Relaxed surfaces of Pd3Zr (P63/mmc)

Miller indices refer to the conventional cell with roughly a = 5.6 Å, c = 4.7 Å. A slab's termination, or an adsorbate's site, needn't be the most stable one. Unless it was free, the lattice is the bulk crystal's, which may come from another functional.

A (0001) slab (18 Pd and 6 Zr atoms), relaxed in r2SCAN:
24
Lattice="5.637 0 0 -2.8185 4.8818 0 0 0 26.6409" pbc="T T F"
Pd 0 1.65 7.532
Pd -1.39 4.057 7.532
Pd 1.39 4.057 7.532
Zr 2.819 1.627 7.693
Zr 0 3.255 9.769
Pd 1.39 0.802 9.858
Pd 4.247 0.802 9.858
Pd 2.819 3.277 9.858
Pd 0 1.605 12.164
Zr 2.819 1.627 12.162
Pd -1.429 4.079 12.164
Pd 1.429 4.079 12.164
Pd 1.39 0.802 14.477
Pd 4.247 0.802 14.477
Zr 0 3.255 14.478
Pd 2.819 3.277 14.477
Pd 0 1.605 16.783
Pd -1.429 4.079 16.783
Pd 1.429 4.079 16.783
Zr 2.819 1.627 16.872
Zr 0 3.255 18.948
Pd 1.429 0.825 19.109
Pd 4.208 0.825 19.109
Pd 2.819 3.232 19.109

A (10-10) slab (18 Pd and 6 Zr atoms), relaxed in r2SCAN:
24
Lattice="4.6564 0 0 0 5.637 0 0 0 28.04" pbc="T T F"
Pd 3.492 1.411 7.545
Pd 3.492 4.226 7.545
Pd 1.164 0 8.233
Zr 1.164 2.819 8.416
Zr 3.492 0 9.882
Pd 3.492 2.819 10.003
Pd 1.164 1.422 10.78
Pd 1.164 4.215 10.78
Pd 3.492 1.423 12.385
Pd 3.492 4.214 12.385
Zr 1.164 0 13.218
Pd 1.164 2.819 13.182
Zr 3.492 2.819 14.822
Pd 3.492 0 14.858
Pd 1.164 1.396 15.655
Pd 1.164 4.241 15.655
Pd 3.492 1.397 17.26
Pd 3.492 4.24 17.26
Pd 1.164 0 18.037
Zr 1.164 2.819 18.158
Zr 3.492 0 19.624
Pd 3.492 2.819 19.807
Pd 1.164 1.407 20.495
Pd 1.164 4.23 20.495

A (10-13) slab (42 Pd and 14 Zr atoms), relaxed in r2SCAN:
56
Lattice="5.637 0 0 2.8185 15.3679 0 0 0 25.1208" pbc="T T F"
Pd 2.819 14.115 7.619
Zr 5.637 14.105 7.806
Pd 1.396 4.898 8.105
Pd 4.241 4.898 8.105
Pd 4.208 11.842 8.28
Pd 7.066 11.842 8.28
Pd 5.637 2.608 8.716
Zr 2.819 2.741 8.857
Pd 5.637 9.529 9.027
Zr 2.819 9.53 9.17
Pd 1.395 0.345 9.407
Pd 4.242 0.345 9.407
Pd 1.413 7.241 9.669
Pd 4.224 7.241 9.669
Zr 2.819 13.325 10.199
Pd 5.637 13.313 10.276
Zr 5.637 4.846 10.435
Pd 2.819 4.937 10.485
Pd 4.238 11.016 10.987
Pd 7.036 11.016 10.987
Pd 1.394 2.536 11.213
Pd 4.243 2.536 11.213
Zr 5.637 8.642 11.634
Pd 2.819 8.641 11.712
Zr 2.819 0.227 11.928
Pd 5.637 0.239 11.926
Pd 1.416 6.346 12.425
Pd 4.221 6.346 12.425
Pd 4.235 13.254 12.696
Pd 7.039 13.254 12.696
Zr 2.819 4.005 13.192
Pd 5.637 3.993 13.194
Pd 5.637 10.96 13.409
Zr 2.819 10.958 13.487
Pd 1.394 1.697 13.908
Pd 4.243 1.697 13.908
Pd 4.218 8.584 14.134
Pd 7.057 8.584 14.134
Pd 5.637 14.664 14.636
Zr 2.819 14.755 14.686
Pd 2.819 6.288 14.845
Zr 5.637 6.275 14.921
Pd 4.232 12.359 15.452
Pd 7.043 12.359 15.452
Pd 1.395 3.888 15.713
Pd 4.242 3.888 15.713
Zr 5.637 10.071 15.951
Pd 2.819 10.072 16.094
Zr 2.819 1.492 16.263
Pd 5.637 1.625 16.404
Pd 4.248 7.759 16.841
Pd 7.027 7.759 16.841
Pd 4.215 14.703 17.016
Pd 7.059 14.703 17.016
Zr 2.819 5.496 17.315
Pd 5.637 5.485 17.502

A (20-21) slab (30 Pd and 10 Zr atoms), relaxed in r2SCAN:
40
Lattice="5.637 0 0 2.8185 10.5147 0 0 0 24.0464" pbc="T T F"
Pd 5.637 0.26 7.545
Pd 4.236 5.601 7.55
Pd 7.038 5.601 7.55
Zr 2.819 0.372 7.723
Pd 1.385 2.713 7.824
Pd 4.252 2.713 7.824
Pd 5.637 8.069 7.92
Zr 2.819 7.933 7.99
Zr 2.819 4.416 9.596
Pd 5.637 4.419 9.638
Pd 4.246 9.652 9.716
Pd 7.029 9.652 9.716
Zr 5.637 1.608 9.986
Pd 4.244 6.859 10.046
Pd 7.03 6.859 10.046
Pd 2.819 1.561 10.107
Pd 1.419 3.264 11.823
Pd 4.218 3.264 11.823
Zr 2.819 8.524 11.863
Pd 5.637 8.54 11.857
Pd 1.419 0.451 12.223
Pd 4.218 0.451 12.223
Pd 2.819 5.69 12.189
Zr 5.637 5.706 12.184
Pd 2.819 2.154 13.939
Pd 4.211 7.371 14
Pd 7.063 7.371 14
Zr 5.637 2.107 14.061
Pd 1.427 4.577 14.331
Pd 4.21 4.577 14.331
Pd 2.819 9.811 14.409
Zr 5.637 9.813 14.451
Pd 2.819 6.161 16.127
Zr 5.637 6.297 16.056
Pd 1.385 1.002 16.222
Pd 4.252 1.002 16.222
Zr 2.819 3.343 16.324
Pd 5.637 3.455 16.502
Pd 4.219 8.628 16.496
Pd 7.055 8.628 16.496
